Relaxed structures from a DFT study of these cases:
- an O vacancy near the interface of amorphous HfO2 on amorphous InGa3Zn2O8
- an O vacancy with added F near the interface of amorphous HfO2 on amorphous InGa3Zn2O8

They can include metastable forms and reference structures, such as a clean host or a free molecule. Learned potentials proposed many of the starting structures, and made any amorphous part.

A periodic cell (FGa30Hf40In10O159Zn20, charge +1), relaxed in r2SCAN:
260
Lattice="11 0 0 0 11 0 0 0 25.96" pbc="T T T"
Ga 0.827 4.873 0.141
O 0.603 1.346 0.387
Ga 1.78 9.361 0.529
O 4.482 5.763 0.704
O 4.264 10.997 0.668
O 0.505 8.056 0.817
O 10.215 5.835 0.936
O 3.42 8.471 0.909
Zn 4.728 1.9 0.971
In 9.717 2.457 1.111
O 7.654 10.004 1.295
O 1.779 5.522 1.635
Zn 7.25 0.878 1.705
O 7.144 5.847 1.661
Zn 7.034 7.988 1.754
In 9.747 9.839 1.803
O 1.009 10.358 1.924
Zn 5.671 4.571 1.994
Ga 1.371 1.274 2.129
O 6.182 2.62 2.147
Ga 4.473 9.782 2.109
O 3.112 2.034 2.175
Ga 0.465 6.77 2.256
O 8.974 7.811 2.276
O 0.523 3.008 2.417
In 3.444 6.786 2.408
O 9.316 0.866 2.486
Ga 8.838 5.607 2.487
O 8.881 3.716 2.639
Zn 2.512 3.853 2.614
O 5.235 8.082 2.847
O 5.741 0.063 3.002
O 1.67 7.827 3.173
O 4.184 4.864 3.269
O 3.299 10.183 3.485
O 10.503 5.835 3.552
Zn 4.061 1.051 3.684
Zn 7.446 2.893 3.656
Ga 1.457 9.637 3.707
Ga 0.044 4.08 3.886
O 10.294 9.627 3.971
O 1.119 0.731 4.059
O 8.062 6.077 4.225
In 9.029 7.94 4.419
In 10.042 0.814 4.516
O 1.788 4.383 4.48
Ga 6.711 10.631 4.48
Ga 5.476 7.798 4.713
O 7.08 8.868 4.702
O 3.563 6.928 4.764
O 7.973 0.987 4.932
Ga 3.42 5.051 4.987
O 10.24 3.034 5.17
O 6.55 3.579 5.184
O 3.687 1.945 5.289
Ga 7.285 5.178 5.581
O 1.612 9.292 5.598
O 5.928 6.386 5.811
O 5.856 0.201 6.013
In 1.948 1.049 5.967
Ga 2.769 7.981 6.055
Zn 4.923 3.001 6.285
O 9.645 7.898 6.404
O 4.573 8.619 6.369
O 10.744 0.254 6.538
Zn 10.966 9.266 6.63
Ga 7.406 1.134 6.75
O 3.681 4.581 6.738
Ga 10.561 3.268 6.963
Ga 4.73 10.308 7.114
O 8.213 5.189 7.247
O 1.194 2.447 7.29
O 3.021 10.909 7.408
Zn 5.386 7.061 7.467
O 9.098 2.245 7.575
O 6.289 2.37 7.58
Zn 1.974 5.096 7.633
O 2.188 7.131 7.581
Ga 8.843 6.901 7.69
O 8.225 10.742 7.791
O 0.076 4.689 8.063
Ga 9.883 0.533 8.197
O 7.213 7.678 8.273
O 0.358 9.707 8.624
In 7.741 3.57 8.652
O 5.689 10.394 8.666
Ga 7.352 9.471 8.898
Ga 2.162 10.188 8.882
Zn 1.87 2.47 9.011
O 4.586 6.485 9.079
O 10.018 6.975 9.12
Zn 5.491 1.452 9.203
O 3.89 2.793 9.18
Ga 2.743 7.237 9.412
O 3.434 9.014 9.536
Ga 4.288 4.559 9.612
O 2.462 5.346 9.705
Ga 10.401 5.292 9.769
O 6.225 4.591 9.897
O 2 0.614 9.978
O 9.932 0.95 10.017
O 7.19 2.005 10.05
Ga 10.646 8.587 9.99
O 8.902 9.331 10.125
O 9.086 4.06 10.23
In 6.396 6.708 10.243
O 6.426 8.859 10.55
O 1.258 7.75 10.557
Ga 4.78 9.819 10.682
O 1.396 2.978 10.8
O 4.869 0.64 10.854
Ga 8.338 0.957 11.008
Zn 0.496 0.401 11.122
F 8.25 6.86 11.115
In 3.315 1.889 11.253
Zn 7.185 3.501 11.486
O 3.817 4.075 11.534
Ga 1.95 4.692 11.529
O 0.1 5.182 11.49
Ga 7.979 8.922 11.72
O 5.214 6.686 11.942
O 0.073 9.579 11.857
In 10.248 3.159 11.982
O 7.712 10.736 12.236
O 4.421 9.277 12.383
O 8.347 2.17 12.451
Ga 1.136 8.021 12.459
Ga 4.87 5.093 12.635
O 10.99 1.321 12.771
O 2.162 6.317 12.805
O 2.829 0.907 12.996
O 6.349 4.119 13.052
Zn 5.727 8.113 13.229
O 1.451 3.75 13.281
O 10.604 7.35 13.344
O 7.65 8.185 13.321
Zn 10.408 10.433 13.468
Zn 3.449 10.174 13.669
O 9.814 4.159 13.806
Hf 0.29 5.519 13.834
Hf 7.404 0.842 14.103
Hf 1.546 1.942 14.099
O 2.071 8.599 14.063
O 4.316 5.218 14.415
Zn 8.956 7.42 14.53
O 5.701 2.025 14.728
Hf 3.185 6.936 14.715
O 8.944 10.718 14.712
O 4.928 7.948 14.976
O 0.578 10.868 15.041
Hf 5.792 4.011 15.092
O 6.145 10.614 15.245
O 8.44 2.168 15.33
O 1.664 5.668 15.351
O 2.994 2.394 15.509
O 7.371 5.084 15.611
O 10.096 5.958 15.576
O 3.325 10.522 15.555
O 0.338 2.286 15.708
Hf 9.181 4.098 15.818
Hf 9.942 0.884 16.098
Hf 4.584 0.972 16.128
O 7.972 7.925 16.125
Hf 1.549 9.478 16.165
Hf 6.178 8.874 16.437
O 2.692 7.677 16.599
O 10.992 8.116 16.684
Hf 1.821 3.011 17.147
O 5.421 3.974 17.056
O 10.969 4.153 17.075
Hf 0.704 6.225 17.08
O 10.155 10.401 17.467
O 5.945 1.222 17.602
O 5.494 7.198 17.554
O 8.458 4.285 17.72
Hf 9.143 8.515 17.729
Hf 6.861 5.632 17.82
O 9.51 1.85 17.869
O 3.495 1.895 17.892
O 4.945 9.732 17.917
O 7.505 9.722 17.89
O 2.147 10.103 17.899
O 2.198 4.845 18.005
Hf 3.687 8.093 18.434
O 1.036 1.786 18.523
O 8.25 6.87 18.669
Hf 5.271 2.852 18.809
Hf 10.058 3.664 18.912
O 10.757 5.791 18.907
O 1.658 7.53 18.979
Hf 10.07 0.427 19.237
Hf 6.409 10.959 19.212
Hf 2.674 0.517 19.315
O 6.101 4.768 19.444
O 10.138 8.473 19.531
O 3.839 6.464 19.661
O 6.914 2.107 19.79
Hf 1.781 5.638 19.919
O 4.626 0.951 19.987
O 3.256 9.436 20.087
O 8.358 10.827 20.107
O 0.773 10.812 20.173
O 0.738 3.91 20.314
O 8.864 4.548 20.279
O 9.871 2.091 20.439
O 4.175 3.465 20.427
Hf 9.461 6.53 20.445
Hf 0.967 8.796 20.505
O 6.129 9.771 20.915
O 2.358 1.619 21.119
Hf 4.729 5.345 21.183
Hf 7.581 3.292 21.271
O 0.4 6.815 21.263
O 8.049 7.717 21.307
Hf 0.553 2.296 21.526
O 2.65 5.622 21.744
Hf 8.09 9.661 21.799
Hf 4.364 9.075 21.86
O 10.255 9.497 21.925
Hf 4.197 2.031 21.998
O 6.623 4.933 21.99
O 5.275 7.209 22
O 2.266 8.469 22.147
O 6.209 2.169 22.499
O 9.123 5.755 22.487
O 4.225 10.991 22.523
O 8.692 2.817 22.902
O 4.22 3.99 22.895
Hf 7.217 6.717 22.935
O 0.475 3.485 23.12
Hf 1.607 6.795 23.068
O 0.418 0.949 23.223
O 7.131 8.759 23.453
O 8.652 10.78 23.491
Hf 10.645 10.171 23.736
Hf 9.655 4.369 23.827
O 3.154 1.736 24.023
O 0.303 8.226 23.968
O 4.239 8.947 24.007
Hf 7.087 2.237 24.4
O 5.754 5.989 24.439
O 3.064 6.374 24.404
O 0.269 5.81 24.493
Hf 3.909 10.884 24.558
O 6.056 0.346 24.697
Hf 1.25 2.18 24.67
O 8.405 6.708 24.735
Hf 4.108 4.501 24.776
O 1.899 10.323 24.948
O 8.005 3.989 24.996
Hf 7.467 9.97 25.129
Hf 4.605 7.477 25.333
O 5.404 3.038 25.416
Hf 10.152 7.38 25.391
O 10.64 3.502 25.517
O 2.3 3.833 25.47
O 9.584 9.448 25.51
Zn 7.181 5.533 25.757
O 8.193 1.357 25.897
O 6.253 8.411 25.945

A periodic cell (FGa30Hf40In10O159Zn20, charge +3), relaxed in r2SCAN:
260
Lattice="11 0 0 0 11 0 0 0 25.96" pbc="T T T"
O 6.316 8.363 0.006
Ga 0.859 4.836 0.201
O 0.592 1.316 0.382
Ga 1.804 9.338 0.548
O 4.523 5.721 0.725
O 4.289 10.979 0.659
O 0.496 8.061 0.844
O 3.447 8.441 0.897
Zn 4.739 1.888 0.971
O 10.258 5.828 0.971
In 9.71 2.419 1.086
O 7.642 9.949 1.334
Zn 7.232 0.832 1.718
O 1.83 5.497 1.683
O 7.181 5.852 1.688
Zn 7.08 7.943 1.764
In 9.794 9.798 1.811
O 1.048 10.359 1.937
Ga 1.388 1.286 2.123
O 6.215 2.595 2.137
Zn 5.708 4.559 2.069
Ga 4.493 9.759 2.082
O 3.145 2.017 2.175
Ga 0.518 6.761 2.28
O 8.98 7.794 2.313
O 0.574 3.026 2.391
In 3.474 6.753 2.443
O 9.3 0.827 2.46
Ga 8.898 5.581 2.513
O 8.869 3.696 2.551
Zn 2.619 3.831 2.697
O 5.239 8.068 2.835
O 5.774 0.057 2.99
O 1.721 7.849 3.154
O 4.243 4.879 3.365
O 3.356 10.149 3.485
Zn 7.548 2.826 3.641
O 10.581 5.794 3.569
Zn 4.044 1.002 3.694
Ga 1.507 9.656 3.723
Ga 0.164 4.062 3.899
O 10.296 9.613 3.97
O 1.16 0.741 4.061
O 8.157 6.035 4.258
In 10.072 0.769 4.492
In 9.037 7.936 4.478
Ga 6.734 10.633 4.486
O 1.899 4.264 4.572
Ga 5.437 7.864 4.691
O 7.086 8.868 4.701
O 8.009 0.96 4.938
O 3.478 6.893 4.853
O 10.222 2.948 5.025
O 6.598 3.521 5.116
Ga 3.479 5.043 5.15
O 3.675 1.941 5.27
Ga 7.203 5.17 5.518
O 1.615 9.325 5.59
O 5.879 6.409 5.692
O 5.872 0.218 6.006
In 1.89 1.213 6.013
Ga 2.753 8.021 6.093
Zn 5.044 2.878 6.168
O 4.565 8.68 6.336
O 10.792 0.298 6.547
O 9.709 7.88 6.45
Zn 0.003 9.288 6.666
Ga 7.455 1.099 6.771
Ga 10.414 3.346 6.8
O 4.06 4.512 6.837
Ga 4.726 10.36 7.123
O 7.935 5.172 7.238
O 1.037 2.625 7.315
O 10.516 5.092 7.329
O 3.023 0.007 7.404
Zn 5.627 7.211 7.375
O 6.278 2.295 7.588
O 9.048 2.269 7.562
Ga 9.127 6.573 7.59
O 2.01 7.405 7.668
O 8.286 10.719 7.799
Zn 1.021 5.782 8.133
Ga 9.918 0.577 8.202
O 7.361 7.593 8.278
In 7.661 3.607 8.642
O 0.357 9.807 8.664
O 5.741 10.353 8.66
Ga 4.188 4.656 8.764
O 4.5 6.662 8.847
Ga 7.438 9.385 8.848
Ga 2.168 10.332 8.894
Zn 1.759 2.633 9.017
Zn 5.428 1.562 9.188
O 3.772 2.85 9.151
O 10.151 6.91 9.198
Ga 2.803 7.377 9.416
O 6.007 4.654 9.564
O 2.369 5.433 9.562
O 3.417 9.158 9.58
O 1.929 0.768 9.969
O 9.883 0.966 10.03
Ga 10.716 8.679 10.036
O 7.116 2.101 10.103
In 6.249 6.676 10.12
O 8.921 9.249 10.167
O 8.897 4.109 10.375
Ga 9.706 5.732 10.53
O 6.445 8.801 10.509
O 1.313 7.793 10.591
Ga 4.858 9.883 10.608
O 4.806 0.707 10.761
O 1.183 3.133 10.779
Ga 8.299 1.03 11.002
Zn 0.471 0.435 11.134
F 8.178 6.604 11.14
In 3.277 2.005 11.227
Ga 1.885 4.814 11.412
Zn 7.258 3.54 11.555
O 3.58 4.041 11.674
O 0.008 5.3 11.691
Ga 7.913 9.047 11.726
O 0.087 9.596 11.85
O 5.129 6.691 11.861
In 10.333 3.135 12.092
O 7.595 10.81 12.2
O 4.581 9.407 12.367
O 8.397 2.168 12.49
Ga 4.761 5.071 12.535
Ga 1.159 8.041 12.487
O 0.016 1.269 12.823
O 2.132 6.321 12.811
O 2.856 0.935 12.953
O 6.282 4.168 12.993
Zn 5.721 8.056 13.174
O 7.657 8.134 13.234
O 1.289 3.7 13.355
O 10.618 7.409 13.399
Zn 10.422 10.407 13.486
Zn 3.503 10.22 13.635
O 9.72 4.229 13.829
Hf 0.278 5.528 13.89
O 2.146 8.638 14.028
Hf 7.409 0.879 14.115
Hf 1.585 1.913 14.138
O 4.315 5.27 14.37
Zn 8.979 7.498 14.529
O 5.727 2.067 14.722
Hf 3.199 6.949 14.713
O 8.933 10.72 14.694
O 4.956 7.976 14.937
Hf 5.753 4.058 15.066
O 0.561 10.824 15.057
O 8.468 2.177 15.347
O 6.147 10.65 15.264
O 1.684 5.698 15.375
O 3.039 2.456 15.513
O 3.329 10.585 15.524
O 7.334 5.115 15.621
O 10.091 5.988 15.622
O 0.404 2.209 15.774
Hf 9.141 4.131 15.825
Hf 9.941 0.873 16.108
Hf 4.6 1.02 16.124
O 7.984 7.984 16.096
Hf 1.585 9.483 16.165
Hf 6.179 8.901 16.425
O 2.732 7.71 16.594
O 0.017 8.141 16.702
O 5.409 3.962 17.042
O 10.96 4.146 17.058
Hf 0.698 6.235 17.089
Hf 1.829 3.013 17.164
O 5.486 7.207 17.535
O 10.117 10.41 17.5
O 5.944 1.217 17.623
O 8.436 4.287 17.733
Hf 9.148 8.523 17.733
Hf 6.841 5.639 17.818
O 3.491 1.891 17.901
O 9.516 1.855 17.885
O 4.949 9.729 17.933
O 7.491 9.711 17.915
O 2.159 10.127 17.897
O 2.189 4.846 18.022
Hf 3.693 8.101 18.437
O 1.031 1.82 18.581
O 8.243 6.873 18.654
Hf 5.267 2.853 18.814
Hf 10.059 3.661 18.901
O 10.757 5.782 18.904
O 1.666 7.521 18.981
Hf 6.405 10.952 19.235
Hf 10.067 0.442 19.259
Hf 2.659 0.527 19.333
O 6.059 4.786 19.435
O 10.146 8.454 19.541
O 3.85 6.472 19.682
O 6.908 2.098 19.808
Hf 1.782 5.627 19.924
O 4.616 0.942 20.006
O 3.247 9.422 20.099
O 8.362 10.817 20.128
O 8.827 4.553 20.248
O 0.768 10.8 20.178
O 0.708 3.929 20.344
O 4.165 3.452 20.431
Hf 9.476 6.523 20.428
O 9.827 2.111 20.477
Hf 0.977 8.786 20.518
O 6.141 9.755 20.95
O 2.337 1.63 21.144
Hf 4.754 5.319 21.185
Hf 7.637 3.241 21.292
O 0.418 6.804 21.27
O 8.061 7.693 21.311
Hf 0.532 2.316 21.552
O 2.678 5.609 21.748
Hf 8.111 9.637 21.808
Hf 4.365 9.048 21.865
O 10.27 9.479 21.943
Hf 4.189 2.007 21.995
O 6.647 4.887 21.986
O 5.308 7.18 22.02
O 2.278 8.444 22.169
O 9.152 5.692 22.432
O 6.213 2.149 22.505
O 4.197 10.961 22.517
O 4.233 3.976 22.899
Hf 7.237 6.664 22.922
O 8.688 2.818 22.97
Hf 1.615 6.769 23.085
O 0.415 0.938 23.236
O 0.459 3.49 23.152
O 7.235 8.686 23.509
O 8.659 10.773 23.499
Hf 10.659 10.153 23.752
Hf 9.629 4.393 23.913
O 3.154 1.718 24.027
O 0.307 8.197 23.982
O 4.294 8.922 24.017
Hf 7.079 2.179 24.398
O 3.101 6.357 24.412
O 0.312 5.791 24.539
O 5.798 5.955 24.457
Hf 3.902 10.861 24.551
O 6.048 0.301 24.663
Hf 1.251 2.176 24.671
O 8.507 6.462 24.694
Hf 4.12 4.47 24.794
O 1.904 10.282 24.951
O 8.031 3.864 25.13
Hf 7.485 9.963 25.131
Hf 4.631 7.446 25.337
O 5.409 2.994 25.399
Hf 10.174 7.346 25.406
O 10.662 3.491 25.542
O 2.321 3.811 25.491
O 9.572 9.403 25.524
Zn 7.173 5.441 25.793
O 8.156 1.212 25.913

A periodic cell (FGa30Hf40In10O159Zn20, net moment 1 μB), relaxed in r2SCAN:
260
Lattice="11 0 0 0 11 0 0 0 25.96" pbc="T T T"
Ga 0.858 4.839 0.192
O 0.621 1.323 0.368
Ga 1.807 9.343 0.54
O 4.51 5.729 0.718
O 4.272 10.98 0.65
O 0.551 8.02 0.795
O 10.26 5.818 0.948
O 3.446 8.448 0.898
Zn 4.759 1.88 0.98
In 9.723 2.429 1.082
O 7.678 9.959 1.314
Zn 7.269 0.847 1.711
O 1.822 5.495 1.678
O 7.17 5.854 1.696
Zn 7.074 7.96 1.774
In 9.771 9.815 1.819
O 1.023 10.349 1.92
Ga 1.39 1.281 2.121
O 6.215 2.603 2.126
Zn 5.711 4.558 2.08
Ga 4.491 9.762 2.083
O 3.145 2.014 2.166
Ga 0.497 6.764 2.266
O 9.034 7.78 2.304
O 0.578 3.024 2.374
In 3.457 6.754 2.448
O 9.326 0.855 2.462
O 8.881 3.707 2.543
Ga 8.887 5.59 2.508
Zn 2.619 3.826 2.691
O 5.225 8.064 2.836
O 5.752 0.044 2.981
O 1.696 7.846 3.153
O 4.232 4.883 3.36
O 3.328 10.148 3.466
Zn 7.551 2.829 3.62
O 10.577 5.788 3.558
Zn 4.039 0.994 3.692
Ga 1.487 9.653 3.721
Ga 0.153 4.058 3.881
O 10.302 9.629 3.975
O 1.164 0.746 4.05
O 8.155 6.045 4.256
In 10.075 0.782 4.496
In 9.052 7.938 4.468
Ga 6.732 10.634 4.464
O 1.888 4.255 4.561
Ga 5.441 7.867 4.687
O 7.093 8.867 4.678
O 8.006 0.962 4.928
O 3.461 6.882 4.854
O 10.214 2.955 5.022
O 6.587 3.536 5.081
Ga 3.465 5.031 5.146
O 3.681 1.952 5.258
Ga 7.2 5.172 5.512
O 1.609 9.318 5.589
O 5.878 6.415 5.694
O 5.874 0.203 5.995
In 1.898 1.233 6.01
Ga 2.745 8.014 6.094
Zn 5.057 2.882 6.157
O 4.559 8.676 6.325
O 9.707 7.891 6.448
O 10.805 0.315 6.553
Zn 10.996 9.304 6.667
Ga 7.454 1.085 6.764
Ga 10.418 3.358 6.796
O 4.06 4.511 6.834
Ga 4.728 10.355 7.119
O 7.928 5.17 7.234
O 1.054 2.664 7.302
O 10.514 5.111 7.31
O 3.026 0.011 7.402
Zn 5.626 7.22 7.378
O 6.293 2.293 7.571
O 9.067 2.276 7.572
Ga 9.123 6.577 7.585
O 2.011 7.405 7.678
O 8.299 10.72 7.803
Zn 1.019 5.782 8.139
Ga 9.924 0.59 8.214
O 7.364 7.59 8.284
In 7.662 3.599 8.639
O 5.748 10.326 8.645
O 0.355 9.81 8.671
Ga 4.188 4.649 8.759
O 4.5 6.654 8.85
Ga 7.433 9.386 8.849
Ga 2.169 10.336 8.891
Zn 1.746 2.642 9.02
Zn 5.425 1.541 9.169
O 3.755 2.858 9.152
O 10.156 6.913 9.199
Ga 2.803 7.377 9.427
O 6.007 4.64 9.582
O 2.36 5.439 9.581
O 3.415 9.159 9.586
O 1.923 0.772 9.971
Ga 10.715 8.679 10.039
O 9.876 0.967 10.055
O 7.121 2.097 10.1
In 6.253 6.668 10.121
O 8.919 9.249 10.182
O 8.905 4.102 10.399
Ga 9.708 5.732 10.527
O 6.439 8.796 10.521
O 1.312 7.801 10.607
Ga 4.845 9.874 10.642
O 4.813 0.693 10.761
O 1.147 3.136 10.782
Ga 8.279 1.019 11.01
Zn 0.471 0.448 11.148
In 3.297 1.991 11.206
F 8.185 6.605 11.156
Ga 1.872 4.805 11.414
Zn 7.226 3.525 11.537
O 3.562 4.024 11.695
O 0.008 5.32 11.703
Ga 7.903 9.035 11.733
O 5.138 6.666 11.866
O 0.096 9.608 11.867
In 10.302 3.134 12.072
O 7.583 10.798 12.219
O 4.542 9.362 12.376
O 8.367 2.155 12.51
Ga 4.755 5.055 12.533
Ga 1.161 8.048 12.498
O 0.006 1.284 12.846
O 2.134 6.329 12.826
O 2.842 0.946 12.947
O 6.27 4.143 13
Zn 5.712 8.047 13.183
O 7.651 8.126 13.245
O 1.298 3.722 13.36
O 10.62 7.419 13.416
Zn 10.414 10.41 13.49
Zn 3.5 10.226 13.632
O 9.725 4.221 13.829
Hf 0.274 5.533 13.89
Hf 7.409 0.877 14.116
Hf 1.592 1.941 14.124
O 2.134 8.634 14.056
O 4.308 5.259 14.374
Zn 8.977 7.504 14.531
O 5.729 2.057 14.73
Hf 3.199 6.945 14.715
O 8.925 10.715 14.704
O 4.952 7.957 14.958
Hf 5.745 4.049 15.066
O 0.54 10.796 15.071
O 6.143 10.64 15.272
O 8.476 2.172 15.354
O 1.68 5.694 15.378
O 3.05 2.464 15.513
O 3.321 10.59 15.527
O 7.329 5.106 15.612
O 10.088 5.983 15.627
O 0.424 2.188 15.778
Hf 9.137 4.13 15.823
Hf 9.947 0.864 16.111
Hf 4.603 1.007 16.13
O 7.981 7.976 16.101
Hf 1.591 9.472 16.161
Hf 6.171 8.889 16.436
O 2.733 7.694 16.605
O 0.016 8.133 16.709
O 5.409 3.954 17.044
O 10.962 4.134 17.053
Hf 0.699 6.229 17.096
Hf 1.834 3.005 17.166
O 5.495 7.195 17.548
O 10.101 10.4 17.502
O 5.953 1.212 17.621
O 8.435 4.273 17.726
Hf 9.143 8.509 17.738
Hf 6.843 5.625 17.825
O 9.524 1.844 17.887
O 3.498 1.882 17.899
O 4.938 9.723 17.929
O 7.486 9.694 17.924
O 2.146 10.128 17.895
O 2.191 4.841 18.019
Hf 3.697 8.083 18.447
O 1.044 1.806 18.577
O 8.245 6.857 18.654
Hf 5.278 2.844 18.817
Hf 10.059 3.655 18.904
O 10.754 5.775 18.903
O 1.662 7.519 18.978
Hf 6.409 10.946 19.235
Hf 10.069 0.428 19.262
Hf 2.671 0.515 19.332
O 6.074 4.769 19.438
O 10.141 8.449 19.539
O 3.845 6.462 19.683
O 6.92 2.096 19.799
Hf 1.785 5.63 19.93
O 4.627 0.939 19.998
O 3.251 9.424 20.093
O 8.362 10.815 20.128
O 0.774 10.795 20.179
O 0.725 3.916 20.325
O 8.849 4.536 20.256
O 4.176 3.447 20.435
Hf 9.467 6.508 20.442
O 9.849 2.096 20.466
Hf 0.971 8.779 20.516
O 6.138 9.751 20.941
O 2.355 1.618 21.139
Hf 4.742 5.322 21.195
Hf 7.622 3.256 21.287
O 0.412 6.797 21.262
O 8.05 7.688 21.301
Hf 0.549 2.307 21.539
O 2.658 5.592 21.752
Hf 8.108 9.628 21.812
Hf 4.365 9.045 21.869
O 10.271 9.476 21.928
Hf 4.204 2.013 22.008
O 6.643 4.897 21.986
O 5.298 7.182 22.015
O 2.279 8.438 22.154
O 6.225 2.137 22.494
O 9.147 5.721 22.455
O 4.213 10.963 22.515
O 8.7 2.82 22.943
O 4.242 3.974 22.903
Hf 7.244 6.674 22.94
O 0.467 3.488 23.129
Hf 1.623 6.759 23.083
O 0.423 0.937 23.224
O 7.219 8.698 23.491
O 8.672 10.762 23.489
Hf 10.664 10.15 23.744
Hf 9.64 4.396 23.885
O 3.16 1.714 24.016
O 0.304 8.193 23.954
O 4.278 8.921 24.009
Hf 7.098 2.192 24.4
O 3.1 6.359 24.4
O 0.308 5.787 24.517
O 5.793 5.957 24.453
Hf 3.911 10.858 24.552
O 6.058 0.302 24.672
Hf 1.259 2.181 24.662
O 8.483 6.529 24.72
Hf 4.136 4.477 24.794
O 1.907 10.279 24.935
O 8.021 3.911 25.072
Hf 7.492 9.963 25.15
O 5.415 2.992 25.392
Hf 10.18 7.353 25.399
Hf 4.636 7.45 25.351
O 10.664 3.489 25.521
O 2.323 3.818 25.472
O 9.599 9.408 25.509
Zn 7.184 5.469 25.803
O 8.2 1.256 25.87
O 6.293 8.379 25.95
